Relaxed surfaces of FeCo5 (Cmmm)

Miller indices refer to the conventional cell with roughly a = 3.5 Å, b = 10.7 Å, c = 3.5 Å. A slab's termination, or an adsorbate's site, needn't be the most stable one. Unless it was free, the lattice is the bulk crystal's, which may come from another functional.

A (131) slab (30 Co and 6 Fe atoms, net moment 70.9 μB), relaxed in r2SCAN:
36
Lattice="4.968 0 0 -1.2494 6.5132 0 0 0 24.3765" pbc="T T F"
Co 3.67 0.639 7.124
Fe -0.106 2.833 7.117
Co 3.678 5.026 7.148
Co 1.187 0.641 7.158
Co 2.393 2.867 7.17
Co 1.202 5.033 7.175
Co 0.027 1.441 9.135
Fe 2.517 1.429 9.113
Co 0.003 5.73 9.118
Co 2.49 5.744 9.101
Co 1.236 3.636 9.164
Co 3.731 3.647 9.174
Co 2.482 0.003 11.159
Fe 4.965 0.004 11.155
Co 1.245 2.209 11.188
Co 3.724 2.198 11.185
Co -0.005 4.323 11.171
Co 2.479 4.313 11.151
Co 1.245 0.769 13.206
Co 3.728 0.779 13.225
Co -0.006 2.883 13.189
Co 2.483 2.895 13.192
Fe 1.243 5.088 13.222
Co 3.725 5.09 13.217
Co 2.477 1.446 15.202
Co 0.004 1.456 15.212
Co 1.212 3.651 15.242
Fe 3.69 3.663 15.264
Co -0.013 5.875 15.258
Co 2.468 5.861 15.276
Co 0.038 0.059 17.201
Co 2.53 0.067 17.229
Co 3.815 2.225 17.207
Co 0.053 4.452 17.219
Fe 1.346 2.259 17.259
Co 2.538 4.453 17.252

A (010) slab (20 Co and 4 Fe atoms, net moment 48.3 μB), relaxed in r2SCAN:
24
Lattice="4.968 0 0 0.0098 4.968 0 0 0 23.1302" pbc="T T F"
Co 4.962 0.289 7.102
Co 2.483 2.194 7.101
Co 4.97 2.773 7.107
Co 2.487 4.677 7.104
Co 1.235 1.245 8.88
Fe 3.717 1.242 8.888
Fe 1.249 3.728 8.888
Co 3.732 3.728 8.883
Co 2.48 0.002 10.708
Co 4.966 0.004 10.722
Co 2.479 2.485 10.722
Co 4.965 2.487 10.706
Co 1.239 1.243 12.411
Co 3.724 1.249 12.394
Co 1.242 3.725 12.394
Co 3.727 3.731 12.408
Co 2.477 0.007 14.233
Fe 2.483 2.493 14.228
Co 4.967 2.483 14.236
Fe 4.969 4.965 14.228
Co 1.525 1.247 16.009
Co 4.009 1.245 16.014
Co 0.95 3.73 16.015
Co 3.434 3.729 16.012

A (111) slab (25 Co and 5 Fe atoms, net moment 59.7 μB), relaxed in r2SCAN:
30
Lattice="4.968 0 0 1.2395 5.4846 0 0 0 25.4171" pbc="T T F"
Co 1.236 2.49 7.24
Co 3.736 2.493 7.251
Fe 2.462 0.494 7.887
Co 4.951 0.523 7.927
Co 2.476 4.004 8.647
Co 4.958 4.016 8.633
Co 1.238 2.069 9.497
Co 3.709 2.058 9.503
Co 3.721 5.479 10.28
Fe 6.203 5.48 10.287
Co 2.478 3.442 11.093
Co 4.967 3.429 11.083
Co 1.243 1.479 11.91
Co 3.728 1.495 11.915
Co 1.244 4.922 12.709
Fe 3.728 4.922 12.709
Co 2.489 2.864 13.502
Co 4.974 2.881 13.507
Co 1.25 0.93 14.334
Co 3.739 0.918 14.324
Fe 1.254 4.364 15.13
Co 3.736 4.366 15.138
Co 2.508 2.302 15.914
Co 4.98 2.29 15.921
Co 1.26 0.344 16.784
Co 3.741 0.356 16.77
Co 1.267 3.836 17.49
Fe 3.756 3.865 17.53
Co 2.482 1.867 18.166
Co 4.982 1.87 18.177

A (151) slab (70 Co and 14 Fe atoms, net moment 167.1 μB), relaxed in r2SCAN:
84
Lattice="4.968 0 0 2.4594 16.3832 0 0 0 25.4795" pbc="T T F"
Fe 2.464 1.985 7.197
Co 4.953 2.076 7.256
Co 1.23 4.081 7.747
Co 2.463 12.256 7.718
Co 4.945 12.306 7.742
Co 3.711 4.073 7.764
Co 2.475 6.095 8.236
Co 4.95 6.092 8.232
Co 3.697 14.292 8.215
Co 6.198 14.288 8.216
Co 2.485 0.015 8.649
Fe 4.969 0.046 8.631
Fe 6.194 8.2 8.694
Co 3.712 8.206 8.772
Co 4.936 10.318 9.148
Co 2.481 10.322 9.184
Co 1.249 2.133 9.302
Co 3.709 2.12 9.298
Co 3.699 12.376 9.74
Co 6.197 12.36 9.741
Co 2.48 4.172 9.802
Co 4.963 4.169 9.796
Co 1.238 6.316 10.337
Fe 3.723 6.297 10.328
Co 2.464 14.541 10.308
Fe 4.949 14.497 10.3
Co 1.249 0.24 10.862
Co 3.727 0.245 10.88
Co 2.476 8.431 10.857
Co 4.965 8.443 10.866
Co 3.72 10.493 11.314
Co 6.203 10.477 11.313
Co 2.48 2.302 11.407
Co 4.966 2.292 11.392
Fe 2.468 12.627 11.903
Co 4.956 12.607 11.912
Fe 1.234 4.436 11.968
Co 3.72 4.426 11.979
Co 2.481 6.556 12.527
Co 4.959 6.551 12.51
Co 3.711 14.748 12.494
Co 6.188 14.74 12.488
Co 2.487 0.411 12.985
Co 4.977 0.419 12.991
Co 3.716 8.604 12.953
Co 6.207 8.608 12.97
Co 2.477 10.734 13.501
Fe 4.964 10.723 13.512
Fe 3.729 2.532 13.576
Co 1.242 2.553 13.568
Co 3.718 12.857 14.073
Co 6.2 12.867 14.087
Co 2.478 4.667 14.165
Co 4.963 4.683 14.167
Co 1.232 6.716 14.614
Co 3.722 6.728 14.623
Co 2.471 14.914 14.6
Co 4.949 14.92 14.618
Co 4.96 8.844 15.143
Co 3.734 0.618 15.171
Fe 1.249 0.663 15.179
Fe 2.475 8.863 15.152
Co 2.499 2.784 15.74
Co 4.969 2.799 15.739
Co 3.718 10.987 15.678
Co 6.202 10.99 15.684
Co 2.489 13.039 16.181
Co 4.949 13.026 16.177
Co 1.262 4.841 16.332
Co 3.717 4.838 16.295
Co 2.485 6.954 16.707
Fe 4.972 6.959 16.785
Co 3.712 15.144 16.831
Fe 6.197 15.114 16.848
Co 3.723 9.065 17.243
Co 6.216 9.067 17.247
Co 2.501 0.868 17.264
Co 4.968 0.872 17.263
Co 1.253 2.853 17.738
Co 2.487 11.087 17.716
Co 4.968 11.078 17.732
Co 3.734 2.903 17.762
Co 6.213 13.084 18.224
Fe 3.733 13.174 18.282
